Relaxed structures: P63/mmc Ti(10-11) on Pm-3m CoAl(110)

5 cells of Ti(10-11) on 7 of CoAl(110), with [1-10-1] along [1-1-2]; the film is strained by +1.7% and −0.2% in the plane and −0.9% along its normal. The learned potential PET-MAD placed the film on the substrate, for up to three pairs of terminations. DFT then relaxed up to 6 Å on each side of the interface, with the rest of the substrate held and the rest of the film rigid, and the same atoms of each slab alone.

The interface (Al42Co42Ti60), relaxed in r2SCAN+rVV10:
144
Lattice="-5.633 3.9832 0 -8.4495 -7.9663 0 0 0 38.4" pbc="T T F"
Al -12.674 -3.979 7.545
Al -9.857 -3.979 7.545
Al -7.041 -3.979 7.545
Al -4.224 -3.979 7.545
Al -7.041 0.005 7.545
Al -4.224 0.005 7.545
Al -1.408 0.005 7.545
Co -11.265 -5.972 7.703
Co -8.449 -5.972 7.703
Co -11.265 -1.989 7.703
Co -8.449 -1.989 7.703
Co -5.632 -1.989 7.703
Co -2.816 -1.989 7.703
Co -5.632 1.994 7.703
Al -9.858 -5.975 9.594
Al -7.041 -5.975 9.594
Co -11.266 -3.984 9.64
Co -8.449 -3.984 9.64
Co -5.633 -3.984 9.64
Al -9.858 -1.992 9.594
Al -7.041 -1.992 9.594
Al -4.225 -1.992 9.594
Co -8.449 -0.001 9.64
Co -5.633 -0.001 9.64
Co -2.816 -0.001 9.64
Al -7.041 1.991 9.594
Al -4.225 1.991 9.594
Co -5.633 3.982 9.64
Co -8.449 -5.975 11.598
Al -12.675 -3.983 11.588
Al -9.858 -3.983 11.588
Al -7.042 -3.983 11.588
Al -4.225 -3.983 11.588
Co -11.266 -1.992 11.598
Co -8.449 -1.992 11.598
Co -5.633 -1.992 11.598
Co -2.816 -1.992 11.598
Al -7.042 0 11.588
Al -4.225 0 11.588
Al -1.409 0 11.588
Co -5.633 1.992 11.598
Co -2.816 1.992 11.598
Al -9.853 -5.981 13.563
Al -7.038 -5.974 13.564
Co -11.262 -3.984 13.574
Co -8.455 -3.98 13.57
Co -5.635 -3.973 13.585
Al -9.857 -1.983 13.572
Al -7.042 -1.978 13.588
Al -4.228 -1.984 13.598
Co -8.45 0.015 13.598
Co -5.634 0 13.607
Co -2.817 -0.01 13.602
Al -7.045 1.988 13.593
Al -4.223 1.982 13.578
Co -5.629 3.978 13.587
Co -11.233 -5.99 15.524
Co -8.437 -5.979 15.531
Al -7.08 -3.96 15.546
Co -11.277 -1.976 15.538
Co -8.472 -1.966 15.544
Al -12.639 -3.991 15.572
Al -9.868 -3.972 15.574
Al -4.237 -3.97 15.591
Co -5.64 -1.98 15.601
Co -2.826 -1.989 15.62
Al -7.038 0.004 15.645
Al -4.231 -0.009 15.646
Al -1.389 -0.011 15.601
Co -5.625 1.98 15.56
Al -9.764 -5.988 17.522
Al -7.047 -5.985 17.516
Co -5.725 -3.96 17.517
Co -8.473 -3.947 17.542
Al -4.135 1.995 17.477
Co -13.999 -4.032 17.585
Co -11.232 -3.994 17.634
Al -9.924 -1.973 17.57
Al -7.118 -1.99 17.602
Co -8.521 -0.002 17.626
Al -7.03 2.05 17.603
Al -4.255 -1.991 17.701
Co -2.764 0.037 17.658
Co -5.662 0.027 17.774
Ti -8.159 -4.75 19.698
Ti -5.198 -4.043 19.715
Ti -8.888 -7.563 19.798
Ti -10.996 -5.577 19.825
Ti -8.035 0.697 19.782
Ti -5.315 1.639 19.808
Ti -11.584 -2.892 19.868
Ti -3.246 -0.42 19.917
Ti -8.733 -2.083 20.043
Ti -5.982 -1.278 20.021
Ti -12.659 -4.799 21.924
Ti -9.841 -4.038 21.913
Ti -6.978 -3.252 21.912
Ti -4.166 -2.435 21.896
Ti -7.002 2.342 21.907
Ti -7.738 -6.041 22.171
Ti -10.549 -1.274 22.209
Ti -7.72 -0.466 22.241
Ti -4.917 0.353 22.205
Ti -2.106 1.135 22.214
Ti -11.553 -3.226 24.1
Ti -8.727 -2.428 24.084
Ti -5.9 -1.64 24.091
Ti -3.088 -0.844 24.1
Ti -0.272 -0.037 24.106
Ti -9.471 -5.227 24.454
Ti -6.655 -4.43 24.454
Ti -9.471 0.35 24.454
Ti -6.655 1.146 24.454
Ti -3.838 1.943 24.454
Ti -7.631 -6.425 26.291
Ti -10.448 -1.645 26.291
Ti -7.631 -0.849 26.291
Ti -4.815 -0.052 26.291
Ti -1.998 0.745 26.291
Ti -11.199 -4.425 26.663
Ti -8.383 -3.628 26.663
Ti -5.566 -2.832 26.663
Ti -2.75 -2.035 26.663
Ti -5.566 2.745 26.663
Ti -9.368 -5.626 28.478
Ti -6.551 -4.83 28.478
Ti -9.368 -0.05 28.478
Ti -6.551 0.747 28.478
Ti -3.735 1.543 28.478
Ti -12.934 -3.596 28.907
Ti -10.118 -2.8 28.907
Ti -7.301 -2.003 28.907
Ti -4.485 -1.206 28.907
Ti -1.668 -0.41 28.907
Ti -11.091 -4.879 30.535
Ti -8.275 -4.082 30.535
Ti -5.458 -3.285 30.535
Ti -2.642 -2.489 30.535
Ti -5.458 2.291 30.535
Ti -9.027 -6.86 30.918
Ti -11.844 -2.081 30.918
Ti -9.027 -1.284 30.918
Ti -6.21 -0.487 30.918
Ti -3.394 0.309 30.918

The strained slab of P63/mmc Ti(10-11) alone (Ti60), relaxed in r2SCAN+rVV10:
60
Lattice="-5.633 3.9832 0 -8.4495 -7.9663 0 0 0 25.6" pbc="T T F"
Ti -10.91 -5.622 7.188
Ti -8.094 -4.825 7.188
Ti -5.277 -4.029 7.188
Ti -8.094 0.751 7.188
Ti -5.277 1.548 7.188
Ti -8.85 -7.543 7.575
Ti -11.666 -2.763 7.575
Ti -8.85 -1.966 7.575
Ti -6.033 -1.17 7.575
Ti -3.217 -0.373 7.575
Ti -12.641 -4.864 9.281
Ti -9.824 -4.068 9.281
Ti -7.008 -3.271 9.281
Ti -4.191 -2.475 9.281
Ti -7.008 2.305 9.281
Ti -7.754 -6.028 9.668
Ti -10.57 -1.248 9.668
Ti -7.754 -0.452 9.668
Ti -4.938 0.345 9.668
Ti -2.121 1.142 9.668
Ti -11.562 -3.215 11.512
Ti -8.745 -2.418 11.512
Ti -5.929 -1.622 11.512
Ti -3.112 -0.825 11.512
Ti -0.296 -0.028 11.512
Ti -9.495 -5.199 11.88
Ti -6.678 -4.403 11.88
Ti -3.862 -3.606 11.88
Ti -6.678 1.174 11.88
Ti -3.862 1.971 11.88
Ti -7.655 -6.397 13.717
Ti -10.472 -1.618 13.717
Ti -7.655 -0.821 13.717
Ti -4.838 -0.024 13.717
Ti -2.022 0.772 13.717
Ti -11.223 -4.397 14.089
Ti -8.406 -3.601 14.089
Ti -5.59 -2.804 14.089
Ti -2.773 -2.008 14.089
Ti -5.59 2.772 14.089
Ti -9.391 -5.599 15.904
Ti -6.575 -4.802 15.904
Ti -9.391 -0.022 15.904
Ti -6.575 0.774 15.904
Ti -3.758 1.571 15.904
Ti -12.958 -3.569 16.333
Ti -10.142 -2.772 16.333
Ti -7.325 -1.975 16.333
Ti -4.509 -1.179 16.333
Ti -1.692 -0.382 16.333
Ti -11.115 -4.851 17.961
Ti -8.298 -4.054 17.961
Ti -5.482 -3.258 17.961
Ti -2.665 -2.461 17.961
Ti -5.482 2.318 17.961
Ti -9.051 -6.833 18.344
Ti -11.867 -2.053 18.344
Ti -9.051 -1.256 18.344
Ti -6.234 -0.46 18.344
Ti -3.418 0.337 18.344
